Relaxed structures from a DFT study of PhSH adsorbed on β-Si3N4(0001) with 6.0 F and 6.0 NH per nm²

They can include metastable forms and reference structures, such as a clean host or a free molecule. Learned potentials proposed many of the starting structures, and made any amorphous part.

A slab (C6F9H33N60SSi45), relaxed in r2SCAN+rVV10 with the first 60 atoms held:
154
Lattice="13.1581 0 0 -6.5791 11.3953 0 0 0 29" pbc="T T F"
H 10.907 0.976 5
H 6.859 1.361 5
H 1.971 1.461 5
H 4.328 4.775 5
H 0.28 5.159 5
H 8.55 5.26 5
H -2.251 8.573 5
H 6.859 8.957 5
H 1.971 9.058 5
H 4.546 1.866 5.36
H -0.657 2.727 5.36
H 9.268 3.005 5.359
H -2.033 5.664 5.36
H 5.922 6.525 5.36
H 2.689 6.803 5.359
H 4.546 9.463 5.36
H -0.657 10.323 5.36
H -3.89 10.602 5.359
N 8.772 0 6.197
Si 10.487 0.212 6.197
Si 7.731 1.379 6.197
Si 1.52 2.207 6.197
N -0.203 2.392 6.197
N 4.609 2.426 6.197
N 8.752 2.779 6.197
N 2.193 3.798 6.197
Si 3.908 4.011 6.197
Si 1.152 5.177 6.197
Si 8.099 6.006 6.197
N -1.97 6.225 6.197
N 6.376 6.191 6.197
N 2.173 6.577 6.197
N -4.386 7.597 6.197
Si -2.672 7.809 6.197
Si 7.731 8.975 6.197
Si 1.52 9.804 6.197
N -0.203 9.989 6.197
N 4.609 10.023 6.197
N -4.406 10.375 6.197
N 4.386 0 7.649
N 10.985 1.02 7.649
N 1.97 1.372 7.649
N 6.782 1.406 7.649
Si 5.059 1.591 7.649
Si -1.152 2.42 7.649
Si 9.251 3.586 7.649
N -2.193 3.799 7.649
N 4.406 4.818 7.649
N 0.203 5.205 7.649
N 8.549 5.171 7.649
Si -1.52 5.389 7.649
Si 5.427 6.218 7.649
Si 2.672 7.384 7.649
N 4.386 7.597 7.649
N -2.173 8.617 7.649
N 1.97 8.969 7.649
N 6.782 9.003 7.649
Si 5.059 9.188 7.649
Si -1.152 10.017 7.649
Si -3.908 11.183 7.649
N 8.772 0 9.105
Si 10.489 0.202 9.094
Si 7.739 1.385 9.092
Si 1.509 2.212 9.092
N -0.219 2.388 9.105
N 4.62 2.416 9.103
N 8.755 2.795 9.105
N 2.192 3.799 9.104
Si 3.909 4.001 9.09
Si 1.16 5.186 9.094
Si 8.088 6.009 9.093
N -1.957 6.214 9.105
N 6.361 6.186 9.105
N 2.176 6.594 9.105
N -4.386 7.597 9.105
Si -2.67 7.798 9.092
Si 7.738 8.982 9.092
Si 1.51 9.807 9.093
N -0.218 9.984 9.103
N 4.622 10.013 9.104
N -4.404 10.391 9.103
N 10.947 1.029 10.537
N 1.993 1.399 10.536
N 6.793 1.373 10.536
N 4.372 4.826 10.531
N 0.216 5.174 10.54
N 8.572 5.198 10.539
N -2.208 8.625 10.536
N 1.99 8.994 10.538
N 6.793 8.97 10.537
Si 5.077 1.588 10.567
Si -1.164 2.405 10.571
Si 9.243 3.603 10.572
Si -1.501 5.388 10.572
Si 5.416 6.206 10.572
Si 2.665 7.401 10.574
Si 5.075 9.186 10.574
Si -1.164 10.005 10.567
Si -3.914 11.201 10.566
N 4.385 0.001 10.667
N -2.193 3.799 10.675
N 4.386 7.597 10.67
N -0.141 2.354 11.945
N 4.609 2.497 11.941
N 8.686 2.744 11.946
N 6.435 6.159 11.95
N -1.965 6.299 11.947
N -0.147 9.959 11.941
N 4.61 10.095 11.944
N -4.464 10.341 11.941
Si 10.464 0.226 11.983
Si 7.727 1.349 11.982
Si 1.545 2.218 11.98
Si 3.886 4.027 11.973
Si 1.153 5.152 11.985
Si 8.12 6.017 11.984
N 2.118 6.54 11.951
Si -2.693 7.827 11.98
Si 7.732 8.95 11.976
Si 1.539 9.815 11.981
N 2.194 3.797 12.135
N -4.385 7.597 12.136
N 2.192 11.394 12.138
H 4.64 1.977 12.809
H -0.608 2.597 12.81
H 9.137 3.02 12.81
H -1.944 5.773 12.812
H 5.967 6.388 12.82
H 2.587 6.8 12.813
H 4.602 9.588 12.826
H -0.613 10.201 12.807
H -4.014 10.619 12.804
F 4.357 4.872 13.234
F 10.925 1.08 13.251
F 6.766 1.33 13.256
F 2.04 1.398 13.257
F 0.195 5.128 13.261
F 8.618 5.201 13.262
F -2.234 8.668 13.257
F 6.789 8.945 13.262
F 2.003 8.984 13.257
S 4.332 9.766 15.381
H 5.656 9.981 15.364
H 2.261 7.861 15.645
C 4.408 8.02 15.633
C 3.199 7.328 15.745
H 6.556 7.855 15.66
C 5.615 7.328 15.755
C 3.205 5.964 16.005
C 5.605 5.963 16.015
H 2.262 5.438 16.092
H 6.547 5.436 16.109
C 4.404 5.278 16.152
H 4.403 4.214 16.352

A slab (C6F9H33N60SSi45), relaxed in r2SCAN+rVV10 with the first 60 atoms held:
154
Lattice="13.1581 0 0 -6.5791 11.3953 0 0 0 29" pbc="T T F"
H 10.907 0.976 5
H 6.859 1.361 5
H 1.971 1.461 5
H 4.328 4.775 5
H 0.28 5.159 5
H 8.55 5.26 5
H -2.251 8.573 5
H 6.859 8.957 5
H 1.971 9.058 5
H 4.546 1.866 5.36
H -0.657 2.727 5.36
H 9.268 3.005 5.359
H -2.033 5.664 5.36
H 5.922 6.525 5.36
H 2.689 6.803 5.359
H 4.546 9.463 5.36
H -0.657 10.323 5.36
H -3.89 10.602 5.359
N 8.772 0 6.197
Si 10.487 0.212 6.197
Si 7.731 1.379 6.197
Si 1.52 2.207 6.197
N -0.203 2.392 6.197
N 4.609 2.426 6.197
N 8.752 2.779 6.197
N 2.193 3.798 6.197
Si 3.908 4.011 6.197
Si 1.152 5.177 6.197
Si 8.099 6.006 6.197
N -1.97 6.225 6.197
N 6.376 6.191 6.197
N 2.173 6.577 6.197
N -4.386 7.597 6.197
Si -2.672 7.809 6.197
Si 7.731 8.975 6.197
Si 1.52 9.804 6.197
N -0.203 9.989 6.197
N 4.609 10.023 6.197
N -4.406 10.375 6.197
N 4.386 0 7.649
N 10.985 1.02 7.649
N 1.97 1.372 7.649
N 6.782 1.406 7.649
Si 5.059 1.591 7.649
Si -1.152 2.42 7.649
Si 9.251 3.586 7.649
N -2.193 3.799 7.649
N 4.406 4.818 7.649
N 0.203 5.205 7.649
N 8.549 5.171 7.649
Si -1.52 5.389 7.649
Si 5.427 6.218 7.649
Si 2.672 7.384 7.649
N 4.386 7.597 7.649
N -2.173 8.617 7.649
N 1.97 8.969 7.649
N 6.782 9.003 7.649
Si 5.059 9.188 7.649
Si -1.152 10.017 7.649
Si -3.908 11.183 7.649
N 8.773 0 9.104
Si 10.49 0.202 9.093
Si 7.74 1.386 9.092
Si 1.509 2.212 9.093
N -0.219 2.388 9.104
N 4.62 2.416 9.102
N 8.756 2.795 9.105
N 2.193 3.799 9.105
Si 3.909 4 9.092
Si 1.16 5.186 9.094
Si 8.088 6.01 9.093
N -1.958 6.214 9.105
N 6.36 6.185 9.103
N 2.177 6.593 9.105
N -4.387 7.597 9.105
Si -2.671 7.798 9.092
Si 7.737 8.983 9.093
Si 1.51 9.808 9.091
N -0.219 9.984 9.103
N 4.622 10.013 9.104
N -4.405 10.392 9.104
N 10.955 1.024 10.539
N 1.993 1.4 10.538
N 6.792 1.374 10.535
N 4.376 4.824 10.536
N 0.219 5.177 10.54
N 8.569 5.198 10.539
N -2.211 8.625 10.536
N 1.991 8.995 10.535
N 6.792 8.973 10.538
Si 5.076 1.585 10.565
Si -1.161 2.406 10.572
Si 9.245 3.605 10.571
Si -1.498 5.388 10.573
Si 5.416 6.207 10.568
Si 2.664 7.4 10.575
Si 5.074 9.186 10.572
Si -1.166 10.003 10.566
Si -3.917 11.2 10.57
N -2.192 3.799 10.674
N 4.385 7.597 10.667
N -2.196 11.394 10.667
N -0.139 2.356 11.947
N 4.606 2.489 11.939
N 8.686 2.748 11.946
N 6.435 6.167 11.945
N -1.968 6.3 11.946
N -0.147 9.957 11.94
N -4.472 10.344 11.946
Si 10.465 0.225 11.984
Si 7.726 1.355 11.979
Si 1.548 2.223 11.983
Si 3.891 4.021 11.977
Si 1.154 5.156 11.988
Si 8.12 6.021 11.983
N 2.121 6.544 11.955
Si -2.694 7.827 11.982
Si 7.726 8.951 11.983
Si 1.539 9.822 11.973
N 4.601 10.087 11.95
N 8.77 0.004 12.13
N 2.198 3.802 12.139
N -4.386 7.6 12.136
H 4.63 1.964 12.804
H -0.602 2.618 12.809
H 9.135 3.025 12.81
H -1.912 5.787 12.817
H 5.964 6.471 12.79
H 2.605 6.801 12.812
H 4.567 9.534 12.801
H -0.613 10.194 12.807
H -4.033 10.631 12.812
F 0.175 5.118 13.244
F 10.921 1.072 13.256
F 6.768 1.332 13.255
F 2.047 1.404 13.259
F 4.385 4.834 13.254
F 8.614 5.202 13.26
F -2.232 8.667 13.258
F 6.774 8.926 13.262
F 2.024 9.013 13.255
S 4.158 7.616 15.057
H 5.037 6.624 15.268
H 3.618 4.779 15.633
C 2.716 6.734 15.591
H 1.547 8.538 15.653
C 2.717 5.354 15.801
C 1.548 7.466 15.804
C 1.556 4.721 16.224
C 0.391 6.818 16.216
H 1.568 3.649 16.386
C 0.39 5.446 16.431
H -0.511 7.397 16.375
H -0.514 4.944 16.755

A slab (C6F9H33N60SSi45), relaxed in r2SCAN+rVV10 with the first 60 atoms held:
154
Lattice="13.1581 0 0 -6.5791 11.3953 0 0 0 29" pbc="T T F"
H 10.907 0.976 5
H 6.859 1.361 5
H 1.971 1.461 5
H 4.328 4.775 5
H 0.28 5.159 5
H 8.55 5.26 5
H -2.251 8.573 5
H 6.859 8.957 5
H 1.971 9.058 5
H 4.546 1.866 5.36
H -0.657 2.727 5.36
H 9.268 3.005 5.359
H -2.033 5.664 5.36
H 5.922 6.525 5.36
H 2.689 6.803 5.359
H 4.546 9.463 5.36
H -0.657 10.323 5.36
H -3.89 10.602 5.359
N 8.772 0 6.197
Si 10.487 0.212 6.197
Si 7.731 1.379 6.197
Si 1.52 2.207 6.197
N -0.203 2.392 6.197
N 4.609 2.426 6.197
N 8.752 2.779 6.197
N 2.193 3.798 6.197
Si 3.908 4.011 6.197
Si 1.152 5.177 6.197
Si 8.099 6.006 6.197
N -1.97 6.225 6.197
N 6.376 6.191 6.197
N 2.173 6.577 6.197
N -4.386 7.597 6.197
Si -2.672 7.809 6.197
Si 7.731 8.975 6.197
Si 1.52 9.804 6.197
N -0.203 9.989 6.197
N 4.609 10.023 6.197
N -4.406 10.375 6.197
N 4.386 0 7.649
N 10.985 1.02 7.649
N 1.97 1.372 7.649
N 6.782 1.406 7.649
Si 5.059 1.591 7.649
Si -1.152 2.42 7.649
Si 9.251 3.586 7.649
N -2.193 3.799 7.649
N 4.406 4.818 7.649
N 0.203 5.205 7.649
N 8.549 5.171 7.649
Si -1.52 5.389 7.649
Si 5.427 6.218 7.649
Si 2.672 7.384 7.649
N 4.386 7.597 7.649
N -2.173 8.617 7.649
N 1.97 8.969 7.649
N 6.782 9.003 7.649
Si 5.059 9.188 7.649
Si -1.152 10.017 7.649
Si -3.908 11.183 7.649
N 8.771 0 9.105
Si 10.488 0.202 9.092
Si 7.738 1.386 9.093
Si 1.51 2.211 9.09
N -0.218 2.388 9.103
N 4.622 2.416 9.105
N 8.755 2.794 9.103
N 2.193 3.799 9.104
Si 3.91 3.999 9.094
Si 1.161 5.184 9.092
Si 8.088 6.01 9.092
N -1.958 6.215 9.103
N 6.36 6.185 9.105
N 2.177 6.593 9.105
N -4.386 7.597 9.104
Si -2.67 7.8 9.092
Si 7.738 8.983 9.093
Si 1.508 9.807 9.093
N -0.219 9.983 9.105
N 4.622 10.013 9.105
N -4.403 10.39 9.105
N 10.95 1.028 10.536
N 1.993 1.398 10.53
N 6.793 1.377 10.538
N 4.372 4.823 10.541
N 0.215 5.172 10.536
N 8.573 5.197 10.536
N -2.209 8.624 10.538
N 1.996 8.997 10.538
N 6.793 8.97 10.539
Si 5.076 1.589 10.574
Si -1.163 2.406 10.568
Si 9.247 3.603 10.566
Si -1.502 5.387 10.567
Si 5.415 6.203 10.572
Si 2.664 7.403 10.571
Si 5.076 9.186 10.572
Si -1.162 10.004 10.575
Si -3.913 11.199 10.572
N 4.386 0.001 10.67
N -2.191 3.799 10.667
N 4.386 7.597 10.675
N -0.142 2.356 11.941
N 8.699 2.745 11.941
N 6.436 6.149 11.947
N -1.971 6.294 11.942
N 2.108 6.543 11.946
N -0.143 9.954 11.945
N 4.612 10.098 11.946
N -4.464 10.339 11.949
Si 10.463 0.231 11.982
Si 7.731 1.358 11.981
Si 1.545 2.218 11.972
N 4.604 2.492 11.951
Si 3.885 4.023 11.986
Si 1.148 5.15 11.981
Si 8.123 6.015 11.98
Si -2.697 7.822 11.977
Si 7.729 8.951 11.983
Si 1.541 9.818 11.983
N 8.771 0.003 12.137
N 2.191 3.799 12.135
N 8.769 7.595 12.135
H 4.588 1.955 12.813
H -0.606 2.591 12.809
H 9.139 3.029 12.807
H -1.955 5.766 12.806
H 5.971 6.395 12.812
H 2.547 6.83 12.811
H 4.63 9.572 12.811
H -0.579 10.219 12.827
H -4.031 10.631 12.819
F 2.045 1.384 13.228
F 10.926 1.072 13.256
F 6.782 1.373 13.259
F 4.343 4.864 13.262
F 0.19 5.131 13.257
F 8.623 5.198 13.257
F -2.239 8.644 13.266
F 6.774 8.929 13.262
F 2.047 8.994 13.254
H -1.015 9.224 15.426
S -0.466 10.447 15.376
H 5.666 1.836 15.6
C -1.963 11.352 15.621
C 4.705 1.348 15.714
H -3.285 9.65 15.681
C -3.205 10.728 15.764
C 2.246 0.096 16.039
C 3.567 2.098 15.982
H 3.65 3.176 16.06
C 2.338 1.476 16.161
H -5.29 10.996 16.154
H 1.455 2.064 16.377

A slab (C6F9H33N60SSi45), relaxed in r2SCAN+rVV10 with the first 60 atoms held:
154
Lattice="13.1581 0 0 -6.5791 11.3953 0 0 0 29" pbc="T T F"
H 10.907 0.976 5
H 6.859 1.361 5
H 1.971 1.461 5
H 4.328 4.775 5
H 0.28 5.159 5
H 8.55 5.26 5
H -2.251 8.573 5
H 6.859 8.957 5
H 1.971 9.058 5
H 4.546 1.866 5.36
H -0.657 2.727 5.36
H 9.268 3.005 5.359
H -2.033 5.664 5.36
H 5.922 6.525 5.36
H 2.689 6.803 5.359
H 4.546 9.463 5.36
H -0.657 10.323 5.36
H -3.89 10.602 5.359
N 8.772 0 6.197
Si 10.487 0.212 6.197
Si 7.731 1.379 6.197
Si 1.52 2.207 6.197
N -0.203 2.392 6.197
N 4.609 2.426 6.197
N 8.752 2.779 6.197
N 2.193 3.798 6.197
Si 3.908 4.011 6.197
Si 1.152 5.177 6.197
Si 8.099 6.006 6.197
N -1.97 6.225 6.197
N 6.376 6.191 6.197
N 2.173 6.577 6.197
N -4.386 7.597 6.197
Si -2.672 7.809 6.197
Si 7.731 8.975 6.197
Si 1.52 9.804 6.197
N -0.203 9.989 6.197
N 4.609 10.023 6.197
N -4.406 10.375 6.197
N 4.386 0 7.649
N 10.985 1.02 7.649
N 1.97 1.372 7.649
N 6.782 1.406 7.649
Si 5.059 1.591 7.649
Si -1.152 2.42 7.649
Si 9.251 3.586 7.649
N -2.193 3.799 7.649
N 4.406 4.818 7.649
N 0.203 5.205 7.649
N 8.549 5.171 7.649
Si -1.52 5.389 7.649
Si 5.427 6.218 7.649
Si 2.672 7.384 7.649
N 4.386 7.597 7.649
N -2.173 8.617 7.649
N 1.97 8.969 7.649
N 6.782 9.003 7.649
Si 5.059 9.188 7.649
Si -1.152 10.017 7.649
Si -3.908 11.183 7.649
N 8.771 0.001 9.104
Si 10.488 0.203 9.091
Si 7.738 1.387 9.093
Si 1.508 2.21 9.094
N -0.22 2.387 9.105
N 4.621 2.415 9.105
N 8.755 2.794 9.103
N 2.192 3.798 9.105
Si 3.909 4 9.093
Si 1.159 5.184 9.091
Si 8.089 6.008 9.093
N -1.958 6.214 9.104
N 6.361 6.184 9.104
N 2.177 6.592 9.102
N -4.386 7.596 9.105
Si -2.669 7.798 9.093
Si 7.74 8.982 9.092
Si 1.508 9.809 9.092
N -0.22 9.985 9.106
N 4.621 10.013 9.103
N -4.403 10.392 9.105
N 10.952 1.026 10.535
N 1.986 1.399 10.54
N 6.793 1.379 10.539
N 4.37 4.824 10.538
N 0.214 5.176 10.535
N 8.569 5.194 10.538
N -2.208 8.621 10.54
N 1.994 8.995 10.534
N 6.794 8.968 10.536
Si 5.075 1.59 10.572
Si -1.162 2.407 10.574
Si 9.245 3.601 10.569
Si -1.504 5.387 10.571
Si 5.417 6.202 10.569
Si 2.67 7.403 10.564
Si 5.079 9.184 10.567
Si -1.166 10.002 10.572
Si -3.918 11.201 10.573
N 4.384 0.001 10.675
N -2.193 3.798 10.666
N 4.389 7.597 10.667
N 4.609 2.5 11.947
N 8.701 2.739 11.946
N 6.435 6.152 11.945
N -1.979 6.288 11.948
N 2.123 6.544 11.938
N -0.144 9.947 11.946
N 4.61 10.091 11.942
N -4.472 10.339 11.947
Si 10.461 0.223 11.973
Si 7.73 1.353 11.982
Si 1.537 2.22 11.989
N -0.149 2.363 11.955
Si 3.881 4.028 11.983
Si 1.153 5.158 11.975
Si 8.121 6.013 11.984
Si -2.695 7.82 11.984
Si 7.727 8.946 11.982
Si 1.542 9.812 11.979
N 2.188 3.801 12.139
N 8.769 7.594 12.137
N 2.19 11.392 12.131
H 4.608 1.966 12.808
H -0.612 2.655 12.811
H 9.212 2.982 12.787
H -1.994 5.739 12.802
H 5.967 6.393 12.81
H 2.563 6.827 12.804
H 4.633 9.565 12.807
H -0.611 10.181 12.813
H -4.041 10.632 12.815
F 2.058 1.391 13.245
F 0.201 5.182 13.249
F 10.91 1.056 13.254
F 6.775 1.331 13.259
F 4.342 4.869 13.26
F 8.608 5.195 13.263
F -2.236 8.665 13.256
F 6.767 8.927 13.257
F 2.042 8.995 13.255
S -2.017 3.923 15.039
H 10.19 3.014 15.307
C -0.638 2.958 15.595
H 0.651 4.681 15.634
H 11.489 1.07 15.665
C -0.731 1.585 15.824
C 0.579 3.613 15.795
C 0.388 0.878 16.245
C 1.692 2.892 16.206
C 1.603 1.525 16.433
H 2.632 3.409 16.351
H -6.275 11.207 16.419
H 2.473 0.966 16.754
